Relaxed structures from a DFT study of the etch step *IrCl3 + *Cl → IrCl4(g) (the Ir is an adatom, and takes Cl from the terrace) on Ir(111) with 1.0 Cl per nm² on its terrace

They can include metastable forms and reference structures, such as a clean host or a free molecule. Learned potentials proposed many of the starting structures, and made any amorphous part.

A slab (4 Cl and 65 Ir atoms), relaxed in r2SCAN+rVV10 with the first 32 atoms held:
69
Lattice="10.8437 0 0 -5.4218 9.3909 0 0 0 25" pbc="T T F"
Ir 0 1.565 6
Ir 2.711 1.565 6
Ir 5.422 1.565 6
Ir 8.133 1.565 6
Ir -1.355 3.913 6
Ir 1.355 3.913 6
Ir 4.066 3.913 6
Ir 6.777 3.913 6
Ir -2.711 6.261 6
Ir 0 6.261 6
Ir 2.711 6.261 6
Ir 5.422 6.261 6
Ir -4.066 8.608 6
Ir -1.355 8.608 6
Ir 1.355 8.608 6
Ir 4.066 8.608 6
Ir 1.355 0.783 8.213
Ir 4.066 0.783 8.213
Ir 6.777 0.783 8.213
Ir 9.488 0.783 8.213
Ir 0 3.13 8.213
Ir 2.711 3.13 8.213
Ir 5.422 3.13 8.213
Ir 8.133 3.13 8.213
Ir -1.356 5.478 8.213
Ir 1.355 5.478 8.213
Ir 4.066 5.478 8.213
Ir 6.777 5.478 8.213
Ir -2.711 7.826 8.213
Ir 0 7.826 8.213
Ir 2.711 7.826 8.213
Ir 5.422 7.826 8.213
Ir -0.005 0.025 10.418
Ir 2.707 0.009 10.378
Ir 8.127 0.001 10.384
Ir 6.773 2.349 10.382
Ir -1.355 2.352 10.382
Ir 1.351 2.355 10.399
Ir 4.061 2.362 10.4
Ir -2.695 4.689 10.41
Ir 0.004 4.695 10.441
Ir 2.705 4.693 10.408
Ir 5.408 4.696 10.398
Ir -1.348 7.04 10.398
Ir 1.356 7.031 10.42
Ir 4.058 7.04 10.382
Ir 6.772 7.045 10.379
Ir -0.005 9.389 10.381
Ir 8.095 1.545 12.548
Ir 2.712 1.54 12.555
Ir 5.423 1.543 12.555
Ir -0.006 1.559 12.609
Ir -1.397 3.894 12.603
Ir 1.395 3.933 12.639
Ir 4.115 3.89 12.602
Ir 6.783 3.918 12.55
Ir -2.747 6.275 12.556
Ir -0.043 6.298 12.605
Ir 5.433 6.283 12.553
Ir -4.063 8.606 12.564
Ir -1.378 8.632 12.555
Ir 1.357 8.632 12.558
Ir 4.058 8.59 12.558
Ir 2.722 6.296 12.672
Cl -0.845 2.644 14.628
Ir 2.018 5.115 14.818
Cl 4.013 3.947 14.952
Cl 0.022 6.288 14.955
Cl 2.003 5.087 17.077

A slab (4 Cl and 65 Ir atoms), relaxed in r2SCAN+rVV10 with the first 32 atoms held:
69
Lattice="10.8437 0 0 -5.4218 9.3909 0 0 0 25" pbc="T T F"
Ir 0 1.565 6
Ir 2.711 1.565 6
Ir 5.422 1.565 6
Ir 8.133 1.565 6
Ir -1.355 3.913 6
Ir 1.355 3.913 6
Ir 4.066 3.913 6
Ir 6.777 3.913 6
Ir -2.711 6.261 6
Ir 0 6.261 6
Ir 2.711 6.261 6
Ir 5.422 6.261 6
Ir -4.066 8.608 6
Ir -1.355 8.608 6
Ir 1.355 8.608 6
Ir 4.066 8.608 6
Ir 1.355 0.783 8.213
Ir 4.066 0.783 8.213
Ir 6.777 0.783 8.213
Ir 9.488 0.783 8.213
Ir 0 3.13 8.213
Ir 2.711 3.13 8.213
Ir 5.422 3.13 8.213
Ir 8.133 3.13 8.213
Ir -1.356 5.478 8.213
Ir 1.355 5.478 8.213
Ir 4.066 5.478 8.213
Ir 6.777 5.478 8.213
Ir -2.711 7.826 8.213
Ir 0 7.826 8.213
Ir 2.711 7.826 8.213
Ir 5.422 7.826 8.213
Ir -1.361 2.358 10.398
Ir 1.357 2.361 10.396
Ir 4.064 2.358 10.396
Ir 6.771 2.35 10.381
Ir 0 4.696 10.371
Ir 2.709 4.701 10.442
Ir 5.41 4.705 10.421
Ir 8.135 4.689 10.398
Ir -1.347 7.038 10.401
Ir 1.352 7.04 10.404
Ir 4.06 7.043 10.406
Ir 6.767 7.04 10.38
Ir -2.716 9.39 10.375
Ir 0.002 9.389 10.375
Ir 2.717 9.384 10.402
Ir 5.409 9.385 10.395
Ir 0.013 1.554 12.545
Ir 2.707 1.522 12.554
Ir 5.429 1.533 12.557
Ir 8.109 1.577 12.556
Ir -1.369 3.909 12.602
Ir 1.342 3.89 12.583
Ir 4.08 3.856 12.603
Ir 6.796 3.901 12.559
Ir -2.742 6.274 12.551
Ir 0.003 6.276 12.588
Ir -4.044 8.605 12.551
Ir -1.357 8.615 12.562
Ir 1.334 8.625 12.554
Ir 4.07 8.657 12.6
Ir 5.449 6.25 12.675
Ir 2.72 6.27 12.656
Cl 0.005 4.672 14.547
Ir 4.034 6.236 14.818
Cl 4.049 3.923 14.957
Cl 4.054 8.549 14.951
Cl 3.853 6.235 17.07

A slab (4 Cl and 65 Ir atoms), relaxed in r2SCAN+rVV10 with the first 32 atoms held:
69
Lattice="10.8437 0 0 -5.4218 9.3909 0 0 0 25" pbc="T T F"
Ir 0 1.565 6
Ir 2.711 1.565 6
Ir 5.422 1.565 6
Ir 8.133 1.565 6
Ir -1.355 3.913 6
Ir 1.355 3.913 6
Ir 4.066 3.913 6
Ir 6.777 3.913 6
Ir -2.711 6.261 6
Ir 0 6.261 6
Ir 2.711 6.261 6
Ir 5.422 6.261 6
Ir -4.066 8.608 6
Ir -1.355 8.608 6
Ir 1.355 8.608 6
Ir 4.066 8.608 6
Ir 1.355 0.783 8.213
Ir 4.066 0.783 8.213
Ir 6.777 0.783 8.213
Ir 9.488 0.783 8.213
Ir 0 3.13 8.213
Ir 2.711 3.13 8.213
Ir 5.422 3.13 8.213
Ir 8.133 3.13 8.213
Ir -1.356 5.478 8.213
Ir 1.355 5.478 8.213
Ir 4.066 5.478 8.213
Ir 6.777 5.478 8.213
Ir -2.711 7.826 8.213
Ir 0 7.826 8.213
Ir 2.711 7.826 8.213
Ir 5.422 7.826 8.213
Ir 2.707 0.007 10.377
Ir 5.42 -0.001 10.378
Ir 10.839 0.003 10.386
Ir -1.337 2.339 10.414
Ir 4.041 2.349 10.432
Ir 6.772 2.349 10.375
Ir 1.356 2.361 10.396
Ir -2.713 4.698 10.375
Ir 0.012 4.702 10.423
Ir 2.71 4.697 10.415
Ir 5.407 4.692 10.401
Ir -1.349 7.039 10.393
Ir 1.357 7.032 10.422
Ir 4.055 7.036 10.388
Ir -4.077 7.072 10.409
Ir 2.707 9.389 10.381
Ir -1.344 8.616 12.546
Ir 5.448 1.547 12.556
Ir -0.042 1.594 12.585
Ir 2.739 1.565 12.574
Ir 8.123 1.565 12.564
Ir -1.392 3.905 12.558
Ir 4.121 3.898 12.606
Ir 6.802 3.907 12.552
Ir -2.738 6.25 12.551
Ir -0.047 6.286 12.601
Ir 5.429 6.272 12.554
Ir -4.069 8.564 12.59
Ir 1.36 8.641 12.56
Ir 4.032 8.589 12.557
Ir 1.333 3.93 12.659
Ir 2.715 6.292 12.679
Cl 1.369 0.778 14.482
Ir 2.011 5.081 14.819
Cl 4.023 3.945 14.956
Cl 0.007 6.243 14.959
Cl 1.963 5.01 17.077

A molecule (4 Cl and 1 Ir atoms, net moment 1 μB), relaxed in r2SCAN+rVV10:
5
pbc="F F F"
Ir 0.165 0.047 -0.096
Cl -1.076 1.543 0.897
Cl 1.844 -0.038 1.369
Cl -0.385 0.458 -2.217
Cl -0.549 -2.01 0.048

A molecule (4 Cl and 1 Ir atoms, net moment 3 μB), relaxed in r2SCAN+rVV10:
5
pbc="F F F"
Ir 0 0 0
Cl 2.223 -0.012 -0.016
Cl 0.012 2.223 -0.024
Cl -2.223 0.012 0.02
Cl -0.012 -2.223 0.02

A slab (4 Cl and 65 Ir atoms), relaxed in r2SCAN+rVV10 with the first 32 atoms held:
69
Lattice="10.8437 0 0 -5.4218 9.3909 0 0 0 25" pbc="T T F"
Ir 0 1.565 6
Ir 2.711 1.565 6
Ir 5.422 1.565 6
Ir 8.133 1.565 6
Ir -1.355 3.913 6
Ir 1.355 3.913 6
Ir 4.066 3.913 6
Ir 6.777 3.913 6
Ir -2.711 6.261 6
Ir 0 6.261 6
Ir 2.711 6.261 6
Ir 5.422 6.261 6
Ir -4.066 8.608 6
Ir -1.355 8.608 6
Ir 1.355 8.608 6
Ir 4.066 8.608 6
Ir 1.355 0.783 8.213
Ir 4.066 0.783 8.213
Ir 6.777 0.783 8.213
Ir 9.488 0.783 8.213
Ir 0 3.13 8.213
Ir 2.711 3.13 8.213
Ir 5.422 3.13 8.213
Ir 8.133 3.13 8.213
Ir -1.356 5.478 8.213
Ir 1.355 5.478 8.213
Ir 4.066 5.478 8.213
Ir 6.777 5.478 8.213
Ir -2.711 7.826 8.213
Ir 0 7.826 8.213
Ir 2.711 7.826 8.213
Ir 5.422 7.826 8.213
Ir 0.003 0.008 10.375
Ir 2.714 0.012 10.403
Ir 5.413 0.007 10.387
Ir 8.127 0.003 10.379
Ir 1.352 2.355 10.397
Ir 6.767 2.352 10.386
Ir 9.484 2.352 10.394
Ir -2.694 4.684 10.421
Ir -0.007 4.699 10.418
Ir 2.702 4.694 10.397
Ir 5.413 4.687 10.402
Ir -4.056 7.037 10.374
Ir -1.337 7.033 10.421
Ir 1.349 7.045 10.393
Ir 4.061 7.036 10.375
Ir 4.047 2.359 10.452
Ir -0.025 1.516 12.533
Ir 1.359 3.911 12.542
Ir 2.741 6.307 12.532
Ir 2.699 1.539 12.636
Ir 8.111 1.545 12.554
Ir 5.435 1.557 12.574
Ir -1.382 3.888 12.634
Ir 4.083 3.937 12.636
Ir 6.775 3.912 12.566
Ir -2.721 6.267 12.568
Ir 0.008 6.296 12.633
Ir 5.444 6.282 12.551
Ir -4.073 8.579 12.551
Ir -1.356 8.611 12.566
Ir 1.362 8.637 12.554
Ir 4.07 8.606 12.557
Cl 2.074 1.688 15.008
Cl -0.906 3.401 14.995
Cl 3.642 4.402 15.008
Cl 0.67 6.129 14.994
Ir 1.363 3.909 15.06

A slab (4 Cl and 65 Ir atoms), relaxed in r2SCAN+rVV10 with the first 32 atoms held:
69
Lattice="10.8437 0 0 -5.4218 9.3909 0 0 0 25" pbc="T T F"
Ir 0 1.565 6
Ir 2.711 1.565 6
Ir 5.422 1.565 6
Ir 8.133 1.565 6
Ir -1.355 3.913 6
Ir 1.355 3.913 6
Ir 4.066 3.913 6
Ir 6.777 3.913 6
Ir -2.711 6.261 6
Ir 0 6.261 6
Ir 2.711 6.261 6
Ir 5.422 6.261 6
Ir -4.066 8.608 6
Ir -1.355 8.608 6
Ir 1.355 8.608 6
Ir 4.066 8.608 6
Ir 1.355 0.783 8.213
Ir 4.066 0.783 8.213
Ir 6.777 0.783 8.213
Ir 9.488 0.783 8.213
Ir 0 3.13 8.213
Ir 2.711 3.13 8.213
Ir 5.422 3.13 8.213
Ir 8.133 3.13 8.213
Ir -1.356 5.478 8.213
Ir 1.355 5.478 8.213
Ir 4.066 5.478 8.213
Ir 6.777 5.478 8.213
Ir -2.711 7.826 8.213
Ir 0 7.826 8.213
Ir 2.711 7.826 8.213
Ir 5.422 7.826 8.213
Ir 0.003 0.008 10.375
Ir 2.713 0.012 10.402
Ir 5.413 0.006 10.386
Ir 8.127 0.003 10.379
Ir 1.352 2.356 10.397
Ir 6.767 2.352 10.386
Ir 9.484 2.352 10.394
Ir -2.694 4.684 10.421
Ir -0.007 4.7 10.417
Ir 2.703 4.695 10.398
Ir 5.412 4.687 10.402
Ir -4.056 7.037 10.374
Ir -1.337 7.033 10.421
Ir 1.35 7.045 10.393
Ir 4.061 7.036 10.376
Ir 4.047 2.358 10.452
Ir -0.025 1.516 12.533
Ir 1.359 3.911 12.542
Ir 2.741 6.307 12.533
Ir 2.699 1.539 12.635
Ir 8.112 1.545 12.554
Ir 5.435 1.557 12.574
Ir -1.382 3.888 12.634
Ir 4.083 3.937 12.636
Ir 6.775 3.912 12.566
Ir -2.722 6.267 12.567
Ir 0.008 6.296 12.633
Ir 5.443 6.281 12.551
Ir -4.073 8.579 12.551
Ir -1.356 8.61 12.566
Ir 1.362 8.637 12.554
Ir 4.07 8.606 12.556
Cl 2.069 1.687 15.007
Cl -0.908 3.408 14.996
Cl 3.644 4.398 15.008
Cl 0.676 6.131 14.993
Ir 1.364 3.909 15.061

A slab (4 Cl and 65 Ir atoms), relaxed in r2SCAN+rVV10 with the first 32 atoms held:
69
Lattice="10.8437 0 0 -5.4218 9.3909 0 0 0 25" pbc="T T F"
Ir 0 1.565 6
Ir 2.711 1.565 6
Ir 5.422 1.565 6
Ir 8.133 1.565 6
Ir -1.355 3.913 6
Ir 1.355 3.913 6
Ir 4.066 3.913 6
Ir 6.777 3.913 6
Ir -2.711 6.261 6
Ir 0 6.261 6
Ir 2.711 6.261 6
Ir 5.422 6.261 6
Ir -4.066 8.608 6
Ir -1.355 8.608 6
Ir 1.355 8.608 6
Ir 4.066 8.608 6
Ir 1.355 0.783 8.213
Ir 4.066 0.783 8.213
Ir 6.777 0.783 8.213
Ir 9.488 0.783 8.213
Ir 0 3.13 8.213
Ir 2.711 3.13 8.213
Ir 5.422 3.13 8.213
Ir 8.133 3.13 8.213
Ir -1.356 5.478 8.213
Ir 1.355 5.478 8.213
Ir 4.066 5.478 8.213
Ir 6.777 5.478 8.213
Ir -2.711 7.826 8.213
Ir 0 7.826 8.213
Ir 2.711 7.826 8.213
Ir 5.422 7.826 8.213
Ir 0.003 0.008 10.375
Ir 2.713 0.012 10.402
Ir 5.413 0.007 10.386
Ir 8.127 0.003 10.379
Ir 1.352 2.355 10.397
Ir 6.767 2.352 10.386
Ir 9.484 2.352 10.393
Ir -2.693 4.684 10.421
Ir -0.007 4.699 10.417
Ir 2.703 4.695 10.397
Ir 5.413 4.688 10.402
Ir -4.056 7.037 10.374
Ir -1.337 7.033 10.421
Ir 1.349 7.045 10.393
Ir 4.061 7.036 10.375
Ir 4.047 2.359 10.452
Ir -0.025 1.516 12.533
Ir 1.36 3.91 12.542
Ir 2.741 6.307 12.533
Ir 2.699 1.538 12.636
Ir 8.112 1.545 12.554
Ir 5.436 1.557 12.574
Ir -1.382 3.888 12.633
Ir 4.083 3.937 12.636
Ir 6.775 3.913 12.566
Ir -2.721 6.266 12.568
Ir 0.008 6.296 12.633
Ir 5.444 6.281 12.551
Ir -4.073 8.579 12.551
Ir -1.356 8.61 12.566
Ir 1.362 8.637 12.554
Ir 4.069 8.606 12.556
Cl 2.076 1.686 15.008
Cl -0.905 3.399 14.995
Cl 3.645 4.4 15.008
Cl 0.673 6.128 14.994
Ir 1.365 3.908 15.06
